Relaxed structures from a DFT study of Au on Hf's site in HfZrO4 (P-1)

They can include metastable forms and reference structures, such as a clean host or a free molecule. Learned potentials proposed many of the starting structures, and made any amorphous part.

A periodic cell (AuHf23O96Zr24, charge -3), relaxed in r2SCAN:
144
Lattice="4.2063 -10.4216 -5.2528 -4.2767 -10.3946 5.2606 -6.9153 -0.0147 -10.4522" pbc="T T T"
Zr -3.505 -10.56 -14.2
O -2.618 -9.2 -12.801
O -4.364 -11.362 -12.288
O -4.398 -6.19 -12.291
Zr -0.945 -10.205 -11.982
Hf -3.161 -12.804 -11.566
Hf -3.106 -7.617 -11.574
O -4.837 -13.918 -11.223
O -4.86 -8.704 -11.24
O -6.713 -11.671 -10.562
O -1.575 -11.708 -10.576
O -6.703 -6.497 -10.587
O -6.606 -1.323 -10.554
O -2.014 -9.134 -10.293
O -4.122 -16.584 -10.122
O -3.907 -12.101 -9.684
O -3.892 -6.939 -9.663
Hf -5.604 -8.033 -9.376
Hf -0.455 -8.029 -9.369
Hf -5.586 -2.835 -9.356
Hf -5.615 -13.213 -9.335
Au -4.483 -18.261 -9.07
Zr -7.827 -5.439 -8.992
Zr -7.813 -15.903 -8.931
Zr -2.727 -15.774 -8.922
Zr -7.857 -10.626 -8.933
Zr -2.696 -10.635 -8.934
Zr -2.686 -5.456 -8.93
O 0.704 -9.565 -8.696
O -4.405 -9.512 -8.64
O -4.416 -4.355 -8.636
O -4.386 -14.566 -8.505
O -1.115 -11.764 -7.971
O -6.236 -6.548 -7.962
O -6.235 -11.737 -7.948
O -1.102 -6.579 -7.946
O -6.218 -1.413 -7.929
O -6.342 -16.847 -7.793
O -6.717 -9.039 -7.754
O -6.772 -14.219 -7.699
O -1.597 -14.231 -7.712
O -1.591 -9.059 -7.71
O -6.731 -3.885 -7.706
O -8.632 -6.183 -7.262
O 1.715 -11.288 -7.06
O -3.426 -16.43 -6.983
O -8.559 -11.317 -7.021
O -3.426 -11.294 -7.014
O -3.414 -6.104 -7.012
Zr -0.009 -10.191 -6.757
Zr -5.213 -15.39 -6.716
Zr -5.173 -10.181 -6.742
Zr -5.147 -5.003 -6.727
Hf -2.295 -17.997 -6.345
Hf -7.398 -12.793 -6.3
Hf -2.264 -12.797 -6.292
O -9.051 -8.7 -6.298
Hf -2.234 -7.611 -6.302
Hf -7.458 -7.548 -6.349
O 1.121 -8.653 -6.072
O -3.998 -19.08 -6.03
O -9.086 -13.914 -5.992
O -3.953 -13.872 -5.959
O -3.95 -8.679 -6.028
O -3.927 -3.487 -6.024
O -0.713 -16.896 -5.376
O -5.815 -16.91 -5.264
O -5.812 -11.711 -5.33
O -0.686 -11.683 -5.347
O -5.802 -6.521 -5.311
O -0.685 -6.487 -5.343
O -6.292 -14.36 -5.082
O -1.136 -14.331 -5.097
O -6.269 -9.171 -5.125
O -1.167 -9.142 -5.107
O -6.237 -3.91 -5.087
O -1.114 -3.938 -5.113
O 2.147 -12.115 -4.465
O -3.012 -17.359 -4.426
O -8.105 -12.216 -4.373
O -2.999 -12.152 -4.39
O -2.998 -6.956 -4.406
O 2.101 -6.96 -4.442
O -2.955 -1.76 -4.409
Hf 0.429 -8.036 -4.156
Hf -4.718 -13.244 -4.119
Hf 0.452 -13.211 -4.146
Hf -4.735 -8.023 -4.146
Hf -4.68 -2.801 -4.128
Zr -1.806 -15.852 -3.693
Zr -6.942 -10.664 -3.678
Zr -1.807 -10.636 -3.696
Zr -1.797 -5.43 -3.712
O 1.6 -14.701 -3.46
O 1.588 -9.544 -3.451
O -3.541 -14.737 -3.401
O -8.763 -9.795 -3.397
O -3.551 -9.554 -3.441
O -3.532 -4.334 -3.432
O -0.246 -16.985 -2.776
O -5.346 -11.778 -2.706
O -0.232 -11.788 -2.732
O -5.356 -6.555 -2.721
O -0.241 -6.579 -2.746
O -5.858 -14.266 -2.467
O -0.701 -14.287 -2.46
O -5.852 -9.057 -2.502
O -0.716 -9.073 -2.506
O -0.699 -3.853 -2.507
O -2.574 -16.514 -1.812
O -2.524 -11.283 -1.769
O -2.521 -6.061 -1.801
O -7.636 -11.299 -1.728
Zr -4.255 -15.402 -1.497
Zr 0.894 -15.426 -1.482
Zr -4.262 -10.188 -1.516
Zr 0.894 -10.192 -1.534
Zr -4.24 -4.964 -1.497
Zr 0.902 -4.987 -1.548
Hf -1.339 -18.026 -1.054
Hf -6.487 -12.802 -1.053
Hf -1.334 -12.816 -1.065
Hf -1.353 -7.598 -1.112
Hf -1.302 -2.358 -1.075
O -3.091 -8.648 -0.86
O -3.071 -13.876 -0.788
O -3.032 -3.447 -0.81
O 0.013 -16.76 -0.196
O -4.915 -11.683 -0.091
O -0.47 -19.642 -0.03
O -5.401 -9.122 0.093
O -0.278 -9.11 0.106
O -0.229 -3.905 0.097
O -0.25 -14.27 0.169
O -2.126 -6.932 0.729
O -2.104 -12.164 0.822
Hf -3.821 -13.228 1.117
Hf -3.83 -8.018 1.071
Zr -6.031 -10.613 1.54
O -2.703 -9.587 1.697
O -2.658 -14.734 1.815
O -4.473 -11.767 2.524
O -4.965 -9.031 2.678
Zr -3.384 -10.127 3.747

A periodic cell (AuHf23O96Zr24, charge -2, atomic moments summing to 0.9 μB), relaxed in r2SCAN:
144
Lattice="4.2063 -10.4216 -5.2528 -4.2767 -10.3946 5.2606 -6.9153 -0.0147 -10.4522" pbc="T T T"
Zr -3.551 -10.599 -14.213
O -2.597 -9.133 -12.868
O -4.328 -11.303 -12.254
O -4.375 -6.122 -12.255
Zr -0.892 -10.24 -12.003
Hf -3.156 -12.804 -11.557
Hf -3.157 -7.59 -11.526
O -4.873 -13.869 -11.256
O -4.869 -8.678 -11.245
O -6.713 -11.676 -10.556
O -1.562 -11.702 -10.584
O -6.703 -6.494 -10.556
O -6.626 -1.322 -10.548
O -2.02 -9.14 -10.329
O -3.886 -12.154 -9.645
O -3.885 -6.959 -9.637
Hf -5.62 -13.222 -9.352
Hf -5.62 -8.033 -9.351
Hf -0.462 -8.036 -9.384
Hf -5.579 -2.828 -9.359
Zr -7.876 -15.84 -8.951
Zr -2.694 -15.827 -8.94
Zr -7.852 -10.634 -8.914
Zr -2.693 -10.634 -8.943
Zr -7.826 -5.432 -8.913
Zr -2.678 -5.443 -8.932
Au -5.343 -18.361 -8.747
O -4.452 -14.747 -8.652
O 0.7 -9.556 -8.684
O -4.416 -9.534 -8.656
O -4.421 -4.37 -8.661
O -1.112 -11.77 -7.968
O -1.094 -6.58 -7.96
O -6.231 -11.753 -7.949
O -6.244 -6.571 -7.946
O -6.222 -1.391 -7.93
O -6.391 -16.802 -7.827
O -6.758 -14.219 -7.705
O -1.607 -14.249 -7.72
O -6.719 -9.063 -7.731
O -1.599 -9.061 -7.724
O -6.721 -3.86 -7.709
O -3.436 -16.475 -7.008
O -8.551 -11.297 -6.994
O -3.409 -11.278 -7.014
O 1.712 -11.283 -7.038
O -3.393 -6.086 -7.013
O -8.532 -6.034 -6.986
Zr -5.178 -15.378 -6.724
Zr -5.157 -10.187 -6.742
Zr -0.009 -10.18 -6.749
Zr -5.139 -4.996 -6.735
Hf -2.276 -18 -6.318
Hf -7.398 -12.798 -6.297
Hf -2.244 -12.792 -6.308
Hf -7.431 -7.612 -6.299
Hf -2.234 -7.601 -6.309
O -9.078 -8.668 -6.226
O 1.127 -8.638 -6.063
O -3.975 -19.103 -6.029
O -9.112 -13.885 -6.006
O -3.963 -13.855 -6.026
O -3.954 -8.67 -6.029
O -3.931 -3.477 -6.025
O -5.827 -16.899 -5.298
O -0.707 -16.892 -5.347
O -5.802 -11.703 -5.333
O -0.681 -11.682 -5.342
O -5.739 -6.471 -5.335
O -0.68 -6.483 -5.341
O -6.278 -14.352 -5.092
O -1.156 -14.334 -5.105
O -6.277 -9.149 -5.11
O -1.168 -9.138 -5.107
O -6.256 -3.912 -5.095
O -1.122 -3.931 -5.109
O -3.021 -17.355 -4.421
O -8.074 -12.253 -4.362
O -2.997 -12.151 -4.404
O 2.136 -12.135 -4.436
O -2.987 -6.955 -4.401
O 2.102 -6.952 -4.424
O -7.96 -6.949 -4.405
O -2.955 -1.756 -4.403
Hf -4.716 -13.23 -4.125
Hf 0.421 -13.213 -4.143
Hf -4.73 -8.012 -4.14
Hf 0.416 -8.029 -4.145
Hf -4.681 -2.809 -4.128
Zr -1.821 -15.847 -3.69
Zr -6.924 -10.661 -3.695
Zr -1.814 -10.627 -3.697
Zr -1.796 -5.428 -3.703
O 1.567 -14.735 -3.457
O -8.723 -9.833 -3.482
O -3.558 -14.742 -3.425
O -3.556 -9.537 -3.429
O 1.569 -9.549 -3.449
O -3.53 -4.335 -3.421
O -0.234 -16.965 -2.749
O -5.329 -11.782 -2.703
O -0.232 -11.765 -2.722
O -5.329 -6.553 -2.701
O -0.232 -6.566 -2.727
O -0.759 -19.438 -2.549
O -5.858 -14.266 -2.471
O -0.739 -14.249 -2.489
O -0.728 -9.053 -2.488
O -5.862 -9.047 -2.492
O -0.717 -3.842 -2.49
O -2.558 -16.497 -1.796
O -2.533 -11.266 -1.772
O -2.513 -6.062 -1.769
O -7.622 -11.29 -1.728
Zr -4.259 -15.401 -1.496
Zr 0.836 -15.38 -1.503
Zr -4.269 -10.176 -1.504
Zr 0.878 -10.184 -1.524
Zr -4.24 -4.967 -1.488
Zr 0.87 -4.979 -1.517
Hf -1.362 -12.79 -1.068
Hf -1.348 -7.592 -1.074
Hf -1.313 -2.365 -1.069
Hf -1.334 -18.016 -1.037
Hf -6.48 -12.806 -1.048
O -3.089 -13.862 -0.793
O -3.084 -8.641 -0.817
O -3.046 -3.441 -0.796
O 0.039 -16.741 -0.171
O -4.922 -11.677 -0.083
O -0.489 -19.644 -0.012
O -0.283 -14.26 0.142
O -5.397 -9.121 0.114
O -0.272 -9.118 0.123
O -0.245 -3.925 0.128
O -2.115 -12.152 0.827
O -2.098 -6.95 0.835
Hf -3.838 -13.208 1.123
Hf -3.825 -8.02 1.107
Zr -6.038 -10.611 1.556
O -2.693 -9.581 1.743
O -2.69 -14.724 1.819
O -4.479 -11.756 2.534
Zr -3.374 -10.117 3.77

A periodic cell (AuHf23O96Zr24, atomic moments summing to 0.9 μB), relaxed in r2SCAN:
144
Lattice="4.2063 -10.4216 -5.2528 -4.2767 -10.3946 5.2606 -6.9153 -0.0147 -10.4522" pbc="T T T"
Zr -3.575 -10.622 -14.13
O -2.645 -9.255 -12.779
O -4.379 -11.36 -12.267
O -4.279 -6.105 -12.271
Zr -0.941 -10.181 -11.991
Hf -3.155 -12.814 -11.554
Hf -3.143 -7.672 -11.572
O -4.867 -13.9 -11.252
O -4.893 -8.687 -11.254
O -6.726 -11.697 -10.559
O -1.596 -11.698 -10.577
O -6.699 -6.496 -10.564
O -6.692 -1.266 -10.554
O -2.031 -9.127 -10.295
O -3.892 -6.969 -9.658
Au -5.551 -18.308 -9.601
O -3.91 -12.166 -9.647
Hf -5.632 -13.24 -9.364
Hf -5.607 -8.041 -9.373
Hf -0.471 -8.031 -9.378
Hf -5.593 -2.831 -9.363
Zr -2.7 -5.451 -8.968
Zr -7.875 -15.859 -8.939
Zr -2.694 -15.799 -8.914
Zr -7.851 -10.644 -8.925
Zr -2.708 -10.645 -8.94
Zr -7.824 -5.435 -8.929
O -4.466 -14.775 -8.67
O -4.446 -9.554 -8.657
O 0.697 -9.537 -8.668
O -4.425 -4.343 -8.669
O -6.306 -17.114 -8.021
O -1.125 -11.778 -7.962
O -6.227 -6.569 -7.952
O -1.117 -6.566 -7.984
O -6.273 -11.786 -7.946
O -6.235 -1.409 -7.942
O -6.759 -14.298 -7.717
O -1.634 -14.262 -7.732
O -6.743 -9.062 -7.717
O -1.609 -9.063 -7.713
O -6.733 -3.878 -7.708
O -3.44 -16.486 -7.022
O -8.576 -11.294 -7.001
O -3.431 -11.294 -7.017
O 1.699 -11.298 -7.047
O -8.555 -6.11 -7.006
O -3.412 -6.086 -7.033
Zr -0.032 -10.197 -6.752
Zr -5.177 -15.415 -6.743
Zr -5.156 -10.201 -6.734
Zr -5.125 -4.969 -6.743
Hf -2.286 -18.009 -6.315
Hf -7.397 -12.816 -6.3
Hf -2.268 -12.806 -6.308
Hf -7.292 -7.572 -6.339
Hf -2.248 -7.599 -6.318
O -3.997 -19.081 -6.013
O -9.123 -13.876 -6.018
O -3.994 -13.89 -6.039
O -9.03 -8.712 -6.022
O -3.969 -8.671 -6.03
O 1.167 -8.689 -6.041
O -3.944 -3.459 -6.035
O -5.855 -16.902 -5.359
O -0.71 -16.895 -5.355
O -0.683 -6.486 -5.357
O -5.833 -11.693 -5.335
O -0.699 -11.693 -5.346
O -5.792 -6.469 -5.333
O -6.309 -14.343 -5.105
O -1.171 -14.335 -5.124
O -6.275 -9.128 -5.105
O -1.159 -9.136 -5.111
O -6.258 -3.916 -5.097
O -1.145 -3.927 -5.122
O 2.102 -6.937 -4.46
O -3.034 -17.342 -4.424
O -8.144 -12.168 -4.406
O -3.026 -12.153 -4.421
O 2.117 -12.141 -4.437
O -8.007 -6.96 -4.399
O -2.998 -6.944 -4.417
O -2.982 -1.728 -4.428
Hf 0.404 -13.209 -4.155
Hf -4.75 -13.223 -4.13
Hf -4.715 -8.02 -4.121
Hf 0.406 -8.03 -4.145
Hf -4.691 -2.801 -4.135
Zr -1.843 -15.829 -3.721
Zr -6.975 -10.621 -3.691
Zr -1.83 -10.634 -3.706
Zr -1.802 -5.426 -3.711
O 1.574 -14.734 -3.461
O -3.575 -14.727 -3.427
O -8.709 -9.583 -3.386
O -3.552 -9.531 -3.422
O 1.578 -9.533 -3.434
O -3.534 -4.325 -3.427
O -0.27 -16.97 -2.76
O -5.367 -11.759 -2.716
O -0.25 -11.763 -2.732
O -5.339 -6.55 -2.713
O -0.218 -6.565 -2.733
O -0.759 -19.468 -2.466
O -5.883 -14.247 -2.483
O -0.741 -14.247 -2.507
O -0.734 -9.056 -2.494
O -5.855 -9.042 -2.478
O -0.701 -3.847 -2.496
O -2.583 -16.483 -1.808
O -7.681 -11.284 -1.784
O -2.55 -11.278 -1.785
O -2.519 -6.073 -1.786
Zr 0.848 -15.351 -1.553
Zr -4.304 -15.377 -1.508
Zr -4.278 -10.179 -1.502
Zr 0.85 -10.196 -1.524
Zr -4.244 -4.979 -1.501
Zr 0.888 -4.992 -1.53
Hf -1.423 -17.977 -1.096
Hf -6.505 -12.775 -1.073
Hf -1.38 -12.793 -1.08
Hf -1.357 -7.594 -1.081
Hf -1.343 -2.382 -1.07
O -3.099 -13.869 -0.791
O -3.079 -8.664 -0.789
O -3.058 -3.452 -0.8
O 0.082 -16.766 -0.198
O -4.937 -11.676 -0.088
O -0.293 -14.294 0.12
O -0.284 -9.128 0.125
O -0.243 -3.919 0.117
O -0.272 -19.454 0.169
O -5.397 -9.117 0.15
O -2.142 -12.132 0.819
O -2.107 -6.936 0.817
Hf -3.852 -13.22 1.108
Hf -3.827 -8.007 1.109
Zr -6.066 -10.615 1.552
O -2.679 -14.731 1.811
O -2.656 -9.511 1.843
O -4.472 -11.749 2.534
Zr -3.401 -10.207 3.739

A periodic cell (AuHf11O48Zr12, charge +1), relaxed in HSE06:
72
Lattice="-6.0065 5.1987 -5.2178 -6.0416 -5.2094 -5.2139 -3.3502 0.0228 10.493" pbc="T T T"
O -8.596 -0.855 -7.1
Zr -10.327 0.238 -6.712
Hf -7.421 -2.359 -6.342
Hf -7.371 2.788 -6.297
O -9.077 1.702 -6.001
O -10.942 -1.272 -5.312
O -6.248 1.218 -5.12
O -6.204 -3.854 -5.014
O -11.37 1.274 -5.013
O -8.121 -1.695 -4.482
O -8.089 3.47 -4.418
Hf -9.835 -2.819 -4.109
Hf -9.78 2.371 -4.108
Zr -6.914 -0.26 -3.677
Zr -12.056 -0.225 -3.657
O -8.607 0.862 -3.378
O -5.35 -1.575 -2.814
O -10.473 -1.353 -2.695
O -5.343 3.784 -2.711
O -5.8 1.263 -2.475
O -10.913 1.34 -2.439
O -5.997 -4.079 -2.264
O -12.787 -0.873 -1.757
O -7.61 -0.913 -1.803
O -2.511 -0.887 -1.812
O -7.706 4.241 -1.806
Zr -14.518 0.16 -1.47
Zr -9.338 0.202 -1.486
Zr -4.213 0.195 -1.502
Hf -6.476 -2.469 -1.067
Hf -6.458 2.795 -1.068
O -3.04 1.713 -0.809
O -8.23 -3.482 -0.73
O -8.167 1.695 -0.748
O -10.043 -1.251 -0.066
O -4.913 -1.28 -0.137
O -10.492 1.289 0.144
O -5.341 1.269 0.141
O -12.374 -1.701 0.842
O -7.224 -1.723 0.829
O -7.211 3.493 0.82
Hf -8.936 -2.795 1.15
Hf -8.924 2.396 1.124
Zr -11.2 -0.174 1.529
Zr -6.023 -0.231 1.524
Zr -0.879 -0.216 1.584
O -7.724 0.898 1.842
O -2.601 0.903 1.831
O -13.001 1.015 1.804
O -7.757 -4.299 1.896
O -9.629 -1.316 2.535
O -4.448 -1.343 2.5
O -9.551 3.883 2.548
O -10.083 -3.86 2.82
O -4.918 1.347 2.762
O -10.051 1.366 2.753
O -6.757 -0.896 3.438
Zr -3.336 0.24 3.721
Zr -8.439 0.258 3.7
Hf -5.493 -2.358 4.118
Hf -5.554 2.822 4.174
O -7.267 -3.482 4.469
O -7.286 1.749 4.455
O -9.049 -1.287 5.14
O -4.03 -1.249 5.146
O -9.147 3.954 5.165
O -4.483 1.299 5.404
Au -7.971 -2.692 6.106
O -6.274 -1.737 6.057
Hf -8.039 2.382 6.357
Zr -5.124 -0.164 6.815
O -6.859 0.869 7.07

A periodic cell (AuHf11O48Zr12, net moment 1 μB), relaxed in HSE06:
72
Lattice="-6.0065 5.1987 -5.2178 -6.0416 -5.2094 -5.2139 -3.3502 0.0228 10.493" pbc="T T T"
O -8.577 -0.901 -7.059
Zr -10.29 0.227 -6.717
Hf -7.399 -2.368 -6.318
Hf -7.354 2.809 -6.284
O -9.061 1.712 -5.996
O -10.945 -1.282 -5.313
O -6.257 1.301 -5.094
O -6.226 -3.852 -5.035
O -11.364 1.276 -5.016
O -8.151 -1.719 -4.438
O -8.093 3.493 -4.415
Hf -9.846 -2.83 -4.114
Hf -9.785 2.378 -4.109
Zr -6.92 -0.256 -3.709
Zr -12.053 -0.224 -3.666
O -8.615 0.867 -3.383
O -5.352 -1.521 -2.817
O -10.483 -1.353 -2.701
O -5.342 3.788 -2.711
O -5.805 1.273 -2.476
O -10.919 1.342 -2.436
O -5.97 -4.063 -2.281
O -12.79 -0.872 -1.758
O -7.62 -0.907 -1.806
O -2.516 -0.884 -1.814
O -7.694 4.253 -1.805
Zr -14.512 0.192 -1.455
Zr -9.341 0.2 -1.484
Zr -4.231 0.191 -1.507
Hf -6.465 -2.457 -1.087
Hf -6.456 2.797 -1.072
O -8.171 1.703 -0.759
O -3.051 1.696 -0.797
O -8.217 -3.482 -0.746
O -10.035 -1.269 -0.093
O -4.908 -1.285 -0.133
O -5.363 1.258 0.14
O -10.486 1.277 0.151
O -12.35 -1.74 0.843
O -7.221 -1.732 0.821
O -7.21 3.489 0.823
Hf -8.941 -2.799 1.134
Hf -8.928 2.394 1.121
Zr -6.036 -0.234 1.525
Zr -11.194 -0.201 1.55
Zr -0.863 -0.196 1.575
O -7.735 0.888 1.828
O -2.605 0.893 1.836
O -7.756 -4.301 1.887
O -12.918 0.849 1.876
O -9.609 -1.335 2.51
O -4.456 -1.341 2.505
O -9.548 3.882 2.552
O -10.078 -3.86 2.811
O -4.924 1.34 2.76
O -10.053 1.371 2.765
O -6.772 -0.894 3.448
Zr -3.331 0.234 3.723
Zr -8.477 0.267 3.717
Hf -5.502 -2.358 4.133
Hf -5.559 2.82 4.168
O -7.244 -3.494 4.471
O -7.292 1.747 4.452
O -4.006 -1.254 5.14
O -9.232 -1.144 5.071
O -9.129 3.983 5.172
O -4.479 1.286 5.391
Au -7.96 -2.679 6.108
O -6.238 -1.74 6.071
Hf -8.037 2.389 6.363
Zr -5.115 -0.171 6.811
O -6.861 0.861 7.066

A periodic cell (AuHf11O48Zr12, charge -1), relaxed in HSE06:
72
Lattice="-6.0065 5.1987 -5.2178 -6.0416 -5.2094 -5.2139 -3.3502 0.0228 10.493" pbc="T T T"
O -8.521 -0.905 -7.02
Zr -10.202 0.146 -6.69
Hf -7.322 2.83 -6.29
Hf -7.291 -2.419 -6.248
O -9.039 1.706 -6.011
O -10.932 -1.27 -5.305
O -6.457 -4.049 -5.216
O -11.368 1.27 -5.065
O -6.252 1.341 -5.076
O -8.13 -1.726 -4.379
O -8.084 3.5 -4.41
Hf -9.83 -2.816 -4.1
Hf -9.814 2.399 -4.113
Zr -12.069 -0.215 -3.656
Zr -6.927 -0.206 -3.741
Au -4.37 -2.768 -3.401
O -8.634 0.896 -3.4
O -10.469 -1.342 -2.697
O -5.374 -1.219 -2.693
O -5.322 3.88 -2.701
O -10.935 1.353 -2.465
O -5.8 1.38 -2.471
O -5.784 -3.812 -2.442
O -12.773 -0.88 -1.759
O -7.649 -0.852 -1.775
O -2.516 -0.854 -1.779
O -7.619 4.365 -1.773
Zr -9.369 0.234 -1.5
Zr -4.219 0.272 -1.486
Zr -14.498 0.273 -1.43
Hf -6.47 2.835 -1.07
Hf -6.499 -2.343 -1.018
O -8.191 -3.457 -0.789
O -8.197 1.761 -0.789
O -3.082 1.789 -0.8
O -10.012 -1.273 -0.09
O -4.897 -1.25 -0.089
O -10.486 1.252 0.154
O -5.377 1.28 0.151
O -7.197 3.464 0.836
O -12.292 -1.772 0.868
O -7.202 -1.735 0.863
Hf -8.943 -2.832 1.123
Hf -8.939 2.404 1.124
Zr -0.869 -0.178 1.477
Zr -11.103 -0.253 1.563
Zr -6.027 -0.196 1.575
O -7.796 -4.378 1.778
O -12.895 0.706 1.771
O -7.755 0.881 1.822
O -2.62 0.88 1.824
O -9.548 -1.352 2.522
O -4.452 -1.339 2.524
O -9.57 3.857 2.557
O -10.073 -3.836 2.726
O -10.064 1.355 2.778
O -4.923 1.355 2.756
O -6.739 -0.818 3.495
Zr -3.347 0.211 3.726
Zr -8.485 0.246 3.764
Hf -5.657 -2.418 4.188
Hf -5.566 2.827 4.166
O -7.31 -3.462 4.271
O -7.289 1.754 4.47
O -9.278 -1.099 5.095
O -4.034 -1.256 5.163
O -9.076 3.937 5.181
O -4.46 1.272 5.353
O -6.254 -1.812 6.169
Hf -8.019 2.426 6.377
Zr -5.113 -0.187 6.809
O -6.853 0.877 7.074

A periodic cell (AuHf11O48Zr12, charge -2, net moment 1 μB), relaxed in HSE06:
72
Lattice="-6.0065 5.1987 -5.2178 -6.0416 -5.2094 -5.2139 -3.3502 0.0228 10.493" pbc="T T T"
O -8.511 -0.897 -6.986
Zr -10.219 0.182 -6.726
Hf -7.317 2.843 -6.283
Hf -7.291 -2.412 -6.25
O -9.036 1.722 -6.007
O -10.931 -1.258 -5.311
O -6.452 -4.046 -5.222
O -11.361 1.283 -5.053
O -6.254 1.337 -5.072
O -8.123 -1.74 -4.366
O -8.076 3.499 -4.404
Hf -9.831 -2.816 -4.108
Hf -9.804 2.401 -4.106
Zr -12.056 -0.209 -3.659
Zr -6.919 -0.216 -3.707
Au -4.394 -2.734 -3.51
O -8.624 0.895 -3.39
O -10.474 -1.346 -2.701
O -5.32 3.859 -2.699
O -5.442 -1.187 -2.6
O -10.928 1.348 -2.468
O -5.809 1.39 -2.471
O -5.905 -3.906 -2.385
O -7.709 -0.884 -1.762
O -2.51 -0.85 -1.779
O -7.634 4.338 -1.778
O -12.765 -0.868 -1.749
Zr -9.377 0.233 -1.49
Zr -4.232 0.254 -1.494
Zr -14.493 0.286 -1.43
Hf -6.461 2.836 -1.074
Hf -6.483 -2.365 -1.043
O -8.209 -3.451 -0.781
O -8.184 1.748 -0.779
O -3.085 1.792 -0.806
O -10.026 -1.272 -0.086
O -4.887 -1.255 -0.07
O -5.377 1.275 0.146
O -10.49 1.261 0.161
O -7.177 3.452 0.849
O -12.281 -1.814 0.879
O -7.201 -1.742 0.856
Hf -8.947 -2.822 1.126
Hf -8.938 2.41 1.123
Zr -0.842 -0.157 1.495
Zr -11.132 -0.249 1.58
Zr -6.028 -0.201 1.568
O -7.797 -4.384 1.766
O -12.912 0.617 1.791
O -7.758 0.877 1.816
O -2.63 0.87 1.811
O -9.543 -1.344 2.531
O -4.457 -1.341 2.529
O -9.558 3.865 2.558
O -10.06 -3.82 2.729
O -10.066 1.366 2.782
O -4.928 1.356 2.753
O -6.746 -0.808 3.475
Zr -3.337 0.216 3.723
Zr -8.498 0.244 3.761
O -7.292 -3.45 4.245
Hf -5.635 -2.39 4.179
Hf -5.568 2.824 4.167
O -7.299 1.758 4.458
O -3.938 -1.246 5.138
O -9.273 -1.098 5.106
O -9.062 3.943 5.184
O -4.47 1.271 5.352
O -6.165 -1.726 6.074
Hf -8.024 2.419 6.384
Zr -5.099 -0.189 6.795
O -6.866 0.86 7.07

A periodic cell (AuHf11O48Zr12, charge -3), relaxed in HSE06:
72
Lattice="-6.0065 5.1987 -5.2178 -6.0416 -5.2094 -5.2139 -3.3502 0.0228 10.493" pbc="T T T"
O -8.559 -0.952 -6.997
Zr -10.27 0.212 -6.693
Hf -7.316 2.825 -6.262
Hf -7.333 -2.424 -6.238
O -9.036 1.719 -5.976
O -10.957 -1.27 -5.29
O -6.436 -4.049 -5.216
O -11.347 1.287 -5.017
O -6.229 1.322 -5.039
O -8.142 -1.749 -4.351
O -8.054 3.495 -4.386
Hf -9.832 -2.835 -4.088
Hf -9.769 2.393 -4.08
Zr -6.879 -0.272 -3.677
Zr -12.068 -0.219 -3.656
O -8.603 0.884 -3.37
O -10.494 -1.351 -2.691
O -5.329 3.84 -2.686
O -5.409 -1.227 -2.568
O -10.911 1.359 -2.452
O -5.827 1.369 -2.458
O -5.941 -4.001 -2.304
O -12.802 -0.916 -1.784
O -7.736 -0.942 -1.799
O -2.494 -0.829 -1.753
O -7.681 4.277 -1.772
Zr -9.367 0.221 -1.485
Zr -4.255 0.232 -1.482
Zr -14.507 0.276 -1.43
Hf -6.44 -2.393 -1.107
Hf -6.472 2.825 -1.063
O -8.211 -3.476 -0.795
O -8.172 1.705 -0.75
O -3.083 1.75 -0.725
O -10.036 -1.287 -0.089
O -4.863 -1.276 -0.045
O -5.388 1.273 0.14
O -10.473 1.235 0.188
O -7.226 -1.714 0.745
O -12.329 -1.733 0.835
O -7.208 3.467 0.839
Hf -8.924 -2.809 1.1
Hf -8.939 2.378 1.149
Zr -6.035 -0.235 1.512
Zr -0.816 -0.124 1.526
Zr -11.148 -0.262 1.613
O -7.795 -4.373 1.761
O -7.726 0.904 1.847
O -2.626 0.864 1.848
O -12.92 0.684 1.923
O -9.572 -1.349 2.513
O -4.46 -1.332 2.55
O -9.585 3.848 2.562
O -10.05 -3.814 2.735
O -10.023 1.328 2.835
O -4.936 1.333 2.769
O -6.861 -0.997 3.221
Zr -3.333 0.206 3.744
Zr -8.44 0.193 3.797
O -7.241 -3.522 4.227
Hf -5.653 -2.339 4.162
Hf -5.572 2.826 4.167
O -7.258 1.704 4.497
O -9.321 -1.121 5.092
O -4.002 -1.303 5.186
O -9.059 3.939 5.183
O -4.453 1.281 5.368
O -6.513 -0.941 5.614
Hf -8.033 2.418 6.401
Au -6.893 -2.588 6.68
Zr -5.12 -0.141 6.82
O -6.795 1.04 7.227
